Orthorhombic YSeI from first principles

YSeI was built from YSI (Pmmn; itself a constructed crystal) by replacing S by Se.

VASP relaxed the cell in HSE06+D3, with PBE PAW potentials (Se, Y_sv, I_GW), a 520 eV cutoff, Gaussian smearing of 0.02 eV, 25% exact exchange screened at 0.2 1/Å, and energies, forces and stresses corrected to twice the k-points along each axis by r2SCAN's change. A copy was also relaxed with r2SCAN+D3(BJ) (our DFT code) and r2SCAN+rVV10 (our DFT code).

Computing times, on virtual CPUs of a shared AMD EPYC server
Method | k-points | One run
HSE06+D3 (VASP) | 4×3×2 | not given
r2SCAN+D3(BJ) (our DFT code) | 6×5×3 | 36 s on 1 CPU
r2SCAN+rVV10 (our DFT code) | 6×5×3 | 25 s on 1 CPU
SCAN+rVV10 (VASP) | 6×5×3 | not given
DD-r2SCANH (our DFT code) | 4×3×2 | 86 s on 1 CPU
HSE06+BSE (VASP) | 6×5×3 | not given
One run is the wall time to compute the 6-atom cell from scratch, at fixed geometry with those k-points, plus any analysis of its bands, orbitals and charges, which differs between methods. One run of DD-r2SCANH (our DFT code) leaves out the run for its permittivity. Semilocal runs correct the energies, forces and stresses of HSE06+D3 (VASP) for a coarse k-mesh, and a single run's time leaves them out. The time of a method with +BSE in its name includes its semilocal bands and screening, but not the run whose gap it borrows.

Spin-orbit coupling is left out of the properties listed below, though the crystal holds I. The formation energy's elemental references include the I2 molecule. HSE06+D3 (VASP): In tests on layered crystals, this functional mostly had a layer's own lattice within 1%, but put the layers 2 to 3% too far apart. The HSE06+D3 k-mesh is coarse, which can put its gap about 0.05 eV off.

{"space_group": "Pmmn (No. 59, origin choice 1)", "abc_angstrom": [4.225, 5.612, 9.194], "angles": [90, 90, 90], "sites": [["Se", "2b", 0, 0.5, 0.0846], ["Y", "2a", 0, 0, 0.1242], ["I", "2b", 0.5, 0, 0.36]]}

Y has 2 I at 3.03 and 4 Se at 2.83 to 2.85 Å.

At 0 K, HSE06+D3 finds no imaginary vibration at the zone centre.

Band gap (eV): HSE06+D3 gives 3.18, r2SCAN+D3(BJ) gives 2.60, r2SCAN+rVV10 gives 2.53
Formation energy (eV/atom): r2SCAN+D3(BJ) gives −2.098, r2SCAN+rVV10 gives −2.098
Volume per atom (Å³): HSE06+D3 gives 36.33, r2SCAN+D3(BJ) gives 35.35, r2SCAN+rVV10 gives 35.12
Highest TO phonon at Γ (cm⁻¹): HSE06+D3 gives 202, r2SCAN+D3(BJ) gives 202

In HSE06+D3 the valence edge is mainly Se p and I p; the conduction edge is mainly Y d. Excitons were added by the Bethe-Salpeter equation (HSE06+BSE, in VASP), on r2SCAN bands moved rigidly to the gap of HSE06+D3. The equation's k-mesh and limited bands can put its refractive index 5% off, or 10% near the absorption edge. HSE06's gap is often 1 to 3 eV too narrow in a wide-gap crystal, and about 1 eV in a thin film, which puts the excitons too low by as much, and an index up to 15% too high. In HSE06+BSE, the mean refractive index at 589 nm is 2.60.